Relaxed structures: Hf2NbGe

Films of Hf2NbGe with (110) faces were cut to different thicknesses. Each has the bulk's composition, and bare surfaces. Indices refer to the conventional cell of the ordered crystal (P4/mmm). The in-plane lattice was held at the bulk's, and all atoms relaxed.

Hf2NbGe (P4/mmm), relaxed in PBEsol (GPAW):
{"group": "P4/mmm", "cell": {"a": 3.483, "c": 6.082}, "sites": [["Ge", "1d", 0.5, 0.5, 0.5], ["Hf", "2g", 0, 0, 0.2567], ["Nb", "1c", 0.5, 0.5, 0]]}

The (110) surface of Hf2NbGe (P4/mmm), 4.9 Å film, relaxed in r2SCAN (VASP):
8
Lattice="6.1263 0 0 0 4.9597 0 0 0 15.4584" pbc="T T F"
Ge 3.063 0 6.274
Nb 0 0 6.498
Hf 1.557 2.48 6.62
Hf 4.569 2.48 6.62
Hf 1.557 0 8.838
Hf 4.569 0 8.838
Nb 0 2.48 8.961
Ge 3.063 2.48 9.185

The (110) surface of Hf2NbGe (P4/mmm), 4.9 Å film, relaxed in PBEsol (GPAW):
8
Lattice="6.0819 0 0 0 4.9255 0 0 0 15.4584" pbc="T T F"
Ge 3.041 0 6.321
Nb 0 0 6.64
Hf 1.563 2.463 6.578
Hf 4.519 2.463 6.578
Nb 0 2.463 8.819
Hf 1.563 0 8.88
Hf 4.519 0 8.88
Ge 3.041 2.463 9.137

The (110) surface of Hf2NbGe (P4/mmm), 7.4 Å film, relaxed in r2SCAN (VASP):
12
Lattice="6.1263 0 0 0 4.9597 0 0 0 17.9168" pbc="T T F"
Ge 3.063 0 6.238
Nb 0 0 6.546
Hf 1.558 2.48 6.58
Hf 4.569 2.48 6.58
Hf 1.56 0 8.958
Hf 4.566 0 8.958
Nb 0 2.48 8.958
Ge 3.063 2.48 8.958
Hf 1.558 2.48 11.337
Hf 4.569 2.48 11.337
Nb 0 0 11.371
Ge 3.063 0 11.679

The (110) surface of Hf2NbGe (P4/mmm), 7.4 Å film, relaxed in PBEsol (GPAW):
12
Lattice="6.0819 0 0 0 4.9255 0 0 0 17.9168" pbc="T T F"
Ge 3.041 0 6.262
Nb 0 0 6.599
Hf 1.547 2.463 6.585
Hf 4.534 2.463 6.585
Hf 1.556 0 8.958
Hf 4.526 0 8.958
Nb 0 2.463 8.958
Ge 3.041 2.463 8.958
Nb 0 0 11.317
Hf 1.547 2.463 11.332
Hf 4.534 2.463 11.332
Ge 3.041 0 11.655

The (110) surface of Hf2NbGe (P4/mmm), 9.8 Å film, relaxed in r2SCAN (VASP):
16
Lattice="6.1263 0 0 0 4.9597 0 0 0 20.3752" pbc="T T F"
Ge 3.063 0 6.227
Nb 0 0 6.517
Hf 1.571 2.48 6.58
Hf 4.555 2.48 6.58
Hf 1.567 0 8.941
Hf 4.56 0 8.941
Nb 0 2.48 8.983
Ge 3.063 2.48 8.954
Nb 0 0 11.393
Ge 3.063 0 11.421
Hf 1.567 2.48 11.435
Hf 4.56 2.48 11.435
Hf 1.571 0 13.795
Hf 4.555 0 13.795
Nb 0 2.48 13.858
Ge 3.063 2.48 14.149

The (110) surface of Hf2NbGe (P4/mmm), 9.8 Å film, relaxed in PBEsol (GPAW):
16
Lattice="6.0819 0 0 0 4.9255 0 0 0 20.3752" pbc="T T F"
Ge 3.041 0 6.258
Nb 0 0 6.602
Hf 1.557 2.463 6.59
Hf 4.525 2.463 6.59
Hf 1.561 0 8.955
Hf 4.521 0 8.955
Nb 0 2.463 8.979
Ge 3.041 2.463 8.953
Nb 0 0 11.396
Ge 3.041 0 11.422
Hf 1.561 2.463 11.42
Hf 4.521 2.463 11.42
Hf 1.557 0 13.785
Hf 4.525 0 13.785
Nb 0 2.463 13.773
Ge 3.041 2.463 14.117
